Relaxed structures from a DFT study of the aqueous equilibrium [TaO(OH)3(H2O)2] + C7H5NO4 ⇌ [Ta(C7H3NO4)(OH)3(H2O)] + 2 H2O; ligand, in any protonation state: dipicolinate

They can include metastable forms and fragments. Learned potentials proposed many of the starting structures.

A dissolved species (7 C, 8 H, 1 N, 8 O and 1 Ta atoms, singlet), relaxed in B3LYP-D4 in a continuum of water:
25
pbc="F F F"
Ta 1.247 1.07 -0.04
N -0.327 -0.557 0.032
C -1.615 -0.228 0.173
C -1.833 1.26 0.268
O -0.732 1.937 0.196
O -2.953 1.747 0.399
C -2.606 -1.206 0.222
C -2.221 -2.547 0.119
C -0.869 -2.872 -0.028
C 0.055 -1.832 -0.068
C 1.543 -1.968 -0.222
O 2.151 -0.812 -0.223
O 2.106 -3.048 -0.331
H -3.65 -0.915 0.337
H -2.974 -3.336 0.155
H -0.531 -3.905 -0.112
O 0.795 1.127 -1.922
O 1.166 0.943 1.889
O 3.138 1.554 -0.203
O 1.362 3.293 0.075
H -0.068 1.106 -2.36
H 0.406 0.869 2.484
H 3.772 0.828 -0.302
H 2.095 3.719 -0.403
H 0.543 3.773 -0.135

A dissolved species (7 C, 6 H, 1 N, 7 O and 1 Ta atoms, singlet), relaxed in B3LYP-D4 in a continuum of water:
22
pbc="F F F"
Ta 1.673 0.151 -1.161
N 0.141 -0.073 0.451
C -0.328 -1.29 0.725
C 0.24 -2.331 -0.208
O 1.071 -1.812 -1.086
O -0.056 -3.512 -0.153
C -1.259 -1.479 1.743
C -1.687 -0.351 2.456
C -1.2 0.921 2.131
C -0.273 1.018 1.096
C 0.351 2.272 0.533
O 1.156 2.017 -0.476
O 0.116 3.387 0.962
H -1.64 -2.476 1.965
H -2.415 -0.464 3.262
H -1.535 1.815 2.658
O 2.371 0.412 -2.95
O -0.441 0.37 -2.295
O 3.157 -0.029 -0.24
H 1.788 0.543 -3.714
H -0.601 1.22 -2.736
H -0.63 -0.309 -2.963

A dissolved species (7 C, 8 H, 1 N, 8 O and 1 Ta atoms, singlet), relaxed in B3LYP-D4 in a continuum of water:
25
pbc="F F F"
Ta 0.144 1.335 -0.937
N -0.167 -0.341 0.588
C -0.567 -0.028 1.821
C -0.742 1.453 1.998
O -0.47 2.119 0.91
O -1.101 1.961 3.052
C -0.78 -1.007 2.788
C -0.563 -2.342 2.433
C -0.142 -2.655 1.136
C 0.047 -1.611 0.232
C 0.495 -1.746 -1.198
O 0.584 -0.604 -1.805
O 0.744 -2.834 -1.708
H -1.108 -0.724 3.789
H -0.72 -3.137 3.164
H 0.038 -3.683 0.823
O -1.652 0.885 -1.496
O 1.995 1.237 -0.385
O 0.042 3.257 -1.271
O 0.763 1.514 -3.088
H -2.048 0.02 -1.675
H 2.574 0.469 -0.274
H 0.119 3.649 -2.153
H 1.454 2.161 -3.312
H 1.061 0.652 -3.432

A dissolved species (7 C, 6 H, 1 N, 7 O and 1 Ta atoms, singlet), relaxed in B3LYP-D4 in a continuum of water:
22
pbc="F F F"
Ta 1.644 0.985 -0.57
N -0.167 -0.149 0.143
C -1.379 0.328 -0.137
C -1.314 1.623 -0.914
O -0.089 2.004 -1.16
O -2.315 2.232 -1.265
C -2.52 -0.357 0.278
C -2.347 -1.551 0.99
C -1.061 -2.03 1.271
C 0.022 -1.28 0.819
C 1.487 -1.584 0.993
O 2.26 -0.667 0.431
O 1.913 -2.558 1.582
H -3.512 0.034 0.049
H -3.221 -2.112 1.328
H -0.902 -2.957 1.824
O 1.387 0.086 -2.253
O 1.471 2.086 0.992
O 3.35 1.735 -1.062
H 0.648 0.002 -2.872
H 0.78 2.64 1.382
H 3.864 1.491 -1.848

A dissolved species with 12 outer waters (7 C, 32 H, 1 N, 20 O and 1 Ta atoms, singlet), relaxed in B3LYP-D4 in a continuum of water:
61
pbc="F F F"
Ta 1.258 -0.736 -0.203
N -0.357 -2.345 -0.468
C -1.632 -2.076 -0.171
C -1.824 -0.666 0.3
O -0.742 0.011 0.355
O -2.951 -0.227 0.587
C -2.632 -3.034 -0.322
C -2.272 -4.299 -0.797
C -0.937 -4.563 -1.114
C -0.004 -3.544 -0.933
C 1.464 -3.623 -1.234
O 2.083 -2.508 -0.973
O 2 -4.629 -1.679
H -3.663 -2.785 -0.072
H -3.031 -5.073 -0.926
H -0.616 -5.533 -1.496
O 0.666 -0.128 -1.95
O 1.269 -1.302 1.639
O 3.162 -0.303 -0.37
O 1.357 1.343 0.488
H -0.141 0.386 -2.198
H 0.507 -1.357 2.283
H 3.718 -0.758 -1.053
H 2.238 1.77 0.6
H 0.688 2.013 0.158
O -1.402 1.552 -2.514
H -2.36 1.379 -2.296
H -1.395 1.931 -3.406
O -3.962 1.118 -1.758
H -3.786 0.54 -0.991
H -4.229 1.973 -1.344
O 2.984 0.332 3.214
H 2.443 -0.276 2.664
H 3.496 0.851 2.562
O -0.495 2.998 -0.395
H -0.818 2.575 -1.232
H -0.243 3.905 -0.626
O 4.566 -1.362 -2.461
H 5.231 -0.729 -2.771
H 3.805 -1.263 -3.088
O -1.343 1.284 3.685
H -0.44 1.676 3.771
H -1.75 1.73 2.91
O -2.594 2.417 1.377
H -1.83 2.688 0.82
H -2.77 1.49 1.092
O -4.558 3.422 -0.313
H -3.877 3.18 0.361
H -4.236 4.247 -0.707
O 3.982 1.821 0.98
H 4.623 2.438 0.597
H 3.951 1.029 0.383
O 1.209 2.276 4
H 1.851 1.573 3.722
H 1.367 3.01 3.387
O 2.28 -1.103 -3.969
H 2.318 -0.456 -4.689
H 1.667 -0.712 -3.3
O -0.745 -1.347 3.381
H -1.033 -0.397 3.458
H -1.517 -1.824 3.044

A dissolved species with 12 outer waters (7 C, 32 H, 1 N, 20 O and 1 Ta atoms, singlet), relaxed in B3LYP-D4 in a continuum of water:
61
pbc="F F F"
Ta -0.089 -0.167 0.391
N -1.213 -2.103 0.867
C -2.548 -2.117 0.86
C -3.128 -0.774 0.519
O -2.228 0.123 0.32
O -4.344 -0.582 0.434
C -3.261 -3.28 1.142
C -2.544 -4.445 1.432
C -1.146 -4.416 1.431
C -0.516 -3.208 1.139
C 0.96 -2.962 1.081
O 1.249 -1.727 0.797
O 1.796 -3.838 1.28
H -4.351 -3.264 1.131
H -3.073 -5.373 1.658
H -0.55 -5.302 1.649
O -0.413 -0.686 -1.469
O -0.316 0.253 2.274
O 1.681 0.647 0.053
O -0.523 1.915 -0.05
H 0.386 -0.718 -2.069
H -1.083 0.745 2.665
H 2.432 0.071 -0.245
H 0.158 2.54 -0.389
H -1.373 2.393 0.187
O -2.792 3.061 0.612
H -3.425 2.676 -0.059
H -2.87 4.025 0.544
O 1.682 2.022 -3.632
H 1.798 2.482 -2.763
H 2.36 2.39 -4.219
O 4.131 -0.993 3.275
H 4.947 -0.595 3.614
H 3.516 -0.232 3.119
O 4.339 -2.589 1.03
H 4.324 -2.009 1.83
H 3.509 -3.107 1.104
O -2.473 1.703 3.055
H -2.643 2.235 2.245
H -2.334 2.352 3.761
O -2.42 0.715 -2.862
H -1.747 0.213 -2.349
H -1.901 1.381 -3.372
O 1.724 3.016 -1.1
H 2.288 3.703 -0.713
H 1.945 2.165 -0.633
O 3.728 -0.842 -0.945
H 4.528 -0.331 -1.136
H 3.991 -1.508 -0.251
O -0.936 2.548 -4.328
H -1.114 3.461 -4.055
H 0.015 2.398 -4.106
O 2.399 1.078 2.769
H 1.482 0.8 2.969
H 2.375 1.082 1.789
O 1.79 -0.7 -3.024
H 2.503 -0.818 -2.362
H 1.831 0.251 -3.277
O -4.342 1.786 -1.188
H -3.653 1.448 -1.815
H -4.52 1.009 -0.617
